Relaxed structures from a DFT study of one Pb atom on free-standing graphene with a divacancy rebuilt as three pentagons and three heptagons

They can include metastable forms and reference structures, such as a clean host or a free molecule. Learned potentials proposed many of the starting structures, and made any amorphous part.

A slab (C70Pb), relaxed in r2SCAN+rVV10:
71
Lattice="14.7285 0 0 -7.3642 12.7552 0 0 0 14" pbc="T T F"
C 14.704 0.001 5.826
C 1.463 0 6.009
C 3.723 0.7 5.98
C 6.184 0.707 5.973
C 8.672 0.709 5.971
C 11.212 0.721 5.977
C 2.417 1.224 5.985
C 13.959 1.289 6.014
C 4.939 1.408 5.978
C 7.416 1.412 5.974
C 9.92 1.418 5.978
C 12.423 1.503 5.993
C -0.186 2.727 5.992
C 2.345 2.664 5.977
C 4.88 2.807 5.98
C 7.361 2.834 5.982
C 9.82 2.845 5.987
C 12.223 2.896 5.997
C 1.096 3.385 5.98
C 3.594 3.435 5.978
C 6.114 3.528 5.983
C -1.293 3.596 5.996
C 8.578 3.553 5.987
C 11.002 3.595 5.995
C 1.139 4.852 5.979
C 3.605 4.869 5.98
C 6.1 4.942 5.988
C -1.287 5.003 5.992
C 8.557 4.98 5.991
C 10.987 5.024 5.994
C 2.377 5.578 5.979
C 4.841 5.606 5.987
C -2.518 5.731 5.99
C -0.047 5.652 5.983
C 7.325 5.675 5.992
C 9.76 5.739 5.991
C 2.396 7.017 5.979
C 4.847 7.025 5.99
C -0.039 7.081 5.978
C 7.318 7.104 5.993
C -2.523 7.15 5.982
C 9.741 7.177 5.986
C 3.622 7.732 5.985
C -1.264 7.814 5.976
C 1.192 7.776 5.975
C 6.077 7.753 5.996
C -3.76 7.887 5.98
C 8.503 7.904 5.987
C -1.25 9.228 5.971
C 1.214 9.203 5.971
C 3.638 9.161 5.985
C 6.072 9.159 5.997
C -3.77 9.321 5.975
C 8.461 9.371 5.983
C -2.484 9.949 5.972
C -0.003 9.922 5.968
C 2.456 9.911 5.975
C 4.859 9.86 5.992
C 7.178 10.029 5.995
C -5.02 10.092 5.976
C -2.426 11.348 5.973
C 0.052 11.344 5.966
C 2.556 11.338 5.97
C 5.059 11.253 5.989
C -4.948 11.532 5.983
C 6.595 11.466 6.014
C -1.18 12.049 5.969
C 1.307 12.047 5.967
C 3.847 12.035 5.975
C -3.641 12.056 5.978
Pb 7.336 12.75 8.174
